Relaxed structures: F-43m SiC(111)B on Fm-3m ZrO2(111)

4 cells of SiC(111)B on 3 of ZrO2(111), with [1-10] along [1-21]; the film is strained by +1.1% and +1.1% in the plane and −0.1% along its normal. The learned potential PET-MAD placed the film on the substrate, for up to three pairs of terminations. DFT then relaxed up to 6 Å on each side of the interface, with the rest of the substrate held and the rest of the film rigid, and the same atoms of each slab alone.

The strained slab of F-43m SiC(111)B alone (36 C and 36 Si atoms), relaxed in r2SCAN+rVV10:
72
Lattice="0 6.2226 0 -5.3889 -3.1113 0 0 0 34.56" pbc="T T F"
C -2.673 -0.469 6.549
C -0.052 1.045 6.549
C -2.673 2.558 6.551
Si -4.353 -0.755 7.078
Si -1.799 1.044 7.103
Si -4.354 2.844 7.077
Si -2.081 4.157 7.077
C -4.508 -0.486 8.967
C -1.799 1.044 9.019
C -4.508 2.575 8.967
C -1.77 4.156 8.967
Si -3.596 -2.067 9.569
Si -0.907 -0.501 9.588
Si -3.583 1.044 9.588
Si -0.907 2.589 9.588
C -3.596 -2.067 11.471
C -0.899 -0.515 11.486
C -3.601 1.045 11.486
C -0.899 2.605 11.486
Si -2.697 -0.511 12.094
Si -0.003 1.045 12.094
Si -2.697 2.6 12.094
Si -0.003 4.156 12.094
C -2.697 -0.511 13.981
C -0.003 1.045 13.981
C -2.697 2.601 13.981
C -0.003 4.156 13.981
Si -4.494 -0.511 14.602
Si -1.799 1.045 14.602
Si -4.494 2.6 14.602
Si -1.799 4.156 14.602
C -4.494 -0.511 16.489
C -1.799 1.045 16.489
C -4.494 2.601 16.489
C -1.799 4.156 16.489
Si -3.596 -2.067 17.11
Si -0.901 -0.511 17.11
Si -3.596 1.045 17.11
Si -0.901 2.601 17.11
C -3.596 -2.066 18.997
C -0.901 -0.511 18.997
C -3.596 1.045 18.997
C -0.901 2.601 18.997
Si -2.697 -0.511 19.618
Si -0.003 1.045 19.618
Si -2.697 2.6 19.618
Si -0.003 4.156 19.618
C -2.697 -0.511 21.505
C -0.003 1.045 21.505
C -2.697 2.601 21.505
C -0.003 4.156 21.505
Si -4.494 -0.511 22.126
Si -1.799 1.045 22.126
Si -4.494 2.6 22.126
Si -1.799 4.156 22.126
C -4.506 -0.497 24.016
C -4.505 2.584 24.014
C -1.782 4.155 24.016
C -1.803 1.044 24.062
Si -3.598 -2.068 24.501
Si -0.9 -0.517 24.661
Si -3.607 1.043 24.659
Si -0.901 2.605 24.661
C -3.601 -2.069 26.276
C -3.617 1.042 26.636
C -0.898 2.613 26.639
C -0.897 5.696 26.641
Si -5.324 -2.067 27.091
Si -2.736 -0.576 27.088
Si -2.737 2.659 27.086
Si -0.007 4.153 27.338
C -3.598 -2.067 27.97

The interface (36 C, 42 O, 36 Si and 21 Zr atoms), relaxed in r2SCAN+rVV10:
135
Lattice="0 6.2226 0 -5.3889 -3.1113 0 0 0 56" pbc="T T F"
O -5.386 -1.037 6.852
O -3.59 2.074 6.852
O -1.793 5.186 6.852
Zr -3.594 -0.008 7.646
Zr -1.798 3.103 7.646
Zr -0.002 6.214 7.646
O -5.387 1.035 8.386
O -1.794 1.035 8.386
O -3.591 4.146 8.386
O -3.592 -0.002 9.793
O -5.388 3.109 9.793
O -1.796 3.109 9.793
Zr -3.597 -2.076 10.539
Zr -1.801 1.035 10.539
Zr -0.004 4.146 10.539
O -5.388 -1.039 11.268
O -3.592 2.073 11.268
O -1.796 5.184 11.268
O -3.593 -2.074 12.738
O -1.796 1.037 12.738
O 0 4.148 12.738
Zr -1.796 -1.037 13.471
Zr -3.593 2.074 13.471
Zr 0 2.074 13.471
O -3.593 0 14.205
O 0 0 14.205
O -1.796 3.111 14.205
O -1.796 -1.037 15.671
O -3.593 2.074 15.671
O 0 2.074 15.671
Zr -3.593 0 16.405
Zr 0 0 16.405
Zr -1.796 3.111 16.405
O -3.593 -2.074 17.138
O -1.796 1.037 17.138
O 0 4.148 17.138
O -3.593 0 18.605
O 0 0 18.605
O -1.796 3.111 18.605
Zr -3.593 -2.074 19.338
Zr -1.796 1.037 19.338
Zr 0 4.148 19.338
O -1.796 -1.037 20.071
O -3.593 2.074 20.071
O 0 2.074 20.071
O -3.595 -2.076 21.538
O -1.797 1.036 21.535
O -0.006 4.143 21.588
Zr -3.601 2.068 22.282
Zr -0.004 2.072 22.277
Zr -1.797 5.182 22.277
O -3.533 -0.031 23.025
O -0.005 0.061 23.026
O -1.864 3.069 23.037
O -5.378 -0.936 24.441
O -1.712 5.125 24.448
O -3.714 2.012 24.46
Zr -3.49 -0.069 25.162
Zr -0.002 0.123 25.166
Zr -1.909 3.051 25.171
O -1.797 1.04 25.791
O -3.598 4.142 25.83
O -0.038 4.111 26.102
Si -0.064 4.089 27.778
C -4.612 -0.479 28.641
C -4.63 2.44 28.641
C -1.753 4.069 28.632
C -1.873 0.969 28.803
Si -3.664 4.085 29.066
Si -1.021 -0.507 29.383
Si -3.575 0.974 29.387
Si -1.015 2.446 29.381
C -3.666 4.082 31.078
C -3.677 0.973 31.249
C -0.967 2.531 31.246
C -0.972 5.628 31.247
Si -2.776 -0.594 31.814
Si -0.064 0.969 31.813
Si -2.774 2.536 31.814
Si -0.076 4.081 31.844
C -2.77 -0.585 33.714
C -0.075 0.97 33.714
C -2.77 2.526 33.714
C -0.075 4.082 33.714
Si -4.566 -0.585 34.335
Si -1.872 0.97 34.335
Si -4.566 2.526 34.335
Si -1.872 4.082 34.335
C -4.566 -0.585 36.222
C -1.872 0.97 36.222
C -4.566 2.526 36.222
C -1.872 4.082 36.222
Si -3.668 0.97 36.843
Si -0.974 2.526 36.843
Si -3.668 4.082 36.843
Si -0.974 5.637 36.843
C -3.668 0.97 38.73
C -0.974 2.526 38.73
C -3.668 4.082 38.73
C -0.974 5.637 38.73
Si -2.77 -0.585 39.351
Si -0.075 0.97 39.351
Si -2.77 2.526 39.351
Si -0.075 4.082 39.351
C -2.77 -0.585 41.237
C -0.075 0.97 41.237
C -2.77 2.526 41.237
C -0.075 4.082 41.237
Si -4.566 -0.585 41.859
Si -1.872 0.97 41.859
Si -4.566 2.526 41.859
Si -1.872 4.082 41.859
C -4.566 -0.585 43.745
C -1.872 0.97 43.745
C -4.566 2.526 43.745
C -1.872 4.082 43.745
Si -3.668 0.97 44.367
Si -0.974 2.526 44.367
Si -3.668 4.082 44.367
Si -0.974 5.637 44.367
C -3.67 4.08 46.243
C -3.667 0.97 46.267
C -0.977 2.522 46.267
C -0.977 5.637 46.267
Si -0.077 4.08 46.809
Si -2.768 -0.581 46.896
Si -0.084 0.968 46.893
Si -2.768 2.519 46.896
C -2.798 -0.634 48.776
C -0.028 0.965 48.772
C -2.798 2.564 48.778
C -0.079 4.076 48.82
Si -4.546 -0.632 49.05
Si -4.546 2.562 49.051
Si -1.921 4.077 49.052

The strained slab of F-43m SiC(111)B alone (36 C and 36 Si atoms), relaxed in r2SCAN+rVV10:
72
Lattice="0 6.2226 0 -5.3889 -3.1113 0 0 0 34.56" pbc="T T F"
Si -0.123 4.048 6.683
C -4.668 -0.524 7.545
C -4.668 2.398 7.544
C -1.81 4.048 7.545
C -1.919 0.937 7.637
Si -3.716 4.048 7.92
Si -1.078 -0.519 8.24
Si -3.601 0.937 8.24
Si -1.079 2.393 8.24
C -3.715 4.048 9.94
C -3.726 0.937 10.107
C -1.016 2.502 10.107
C -1.016 5.595 10.107
Si -2.823 -0.629 10.674
Si -0.11 0.937 10.674
Si -2.823 2.503 10.674
Si -0.123 4.048 10.702
C -2.817 -0.619 12.572
C -0.123 0.937 12.572
C -2.817 2.492 12.572
C -0.123 4.048 12.572
Si -4.613 -0.619 13.193
Si -1.919 0.937 13.193
Si -4.613 2.492 13.193
Si -1.919 4.048 13.193
C -4.613 -0.619 15.08
C -1.919 0.937 15.08
C -4.613 2.493 15.08
C -1.919 4.048 15.08
Si -3.715 0.937 15.701
Si -1.021 2.492 15.701
Si -3.715 4.048 15.701
Si -1.021 5.604 15.701
C -3.715 0.937 17.588
C -1.021 2.493 17.588
C -3.715 4.048 17.588
C -1.021 5.604 17.588
Si -2.817 -0.619 18.209
Si -0.123 0.937 18.209
Si -2.817 2.492 18.209
Si -0.123 4.048 18.209
C -2.817 -0.619 20.096
C -0.123 0.937 20.096
C -2.817 2.492 20.096
C -0.123 4.048 20.096
Si -4.613 -0.619 20.717
Si -1.919 0.937 20.717
Si -4.613 2.492 20.717
Si -1.919 4.048 20.717
C -4.613 -0.619 22.603
C -1.919 0.937 22.603
C -4.613 2.493 22.603
C -1.919 4.048 22.603
Si -3.715 0.937 23.225
Si -1.021 2.492 23.225
Si -3.715 4.048 23.225
Si -1.021 5.604 23.225
C -3.714 0.936 25.125
C -1.024 2.489 25.125
C -3.717 4.047 25.101
C -1.024 5.604 25.125
Si -0.124 4.046 25.668
Si -2.816 -0.614 25.754
Si -0.131 0.934 25.751
Si -2.815 2.485 25.754
C -2.845 -0.668 27.634
C -0.075 0.931 27.63
C -2.845 2.53 27.636
C -0.126 4.043 27.678
Si -4.593 -0.666 27.909
Si -4.593 2.528 27.909
Si -1.968 4.043 27.91
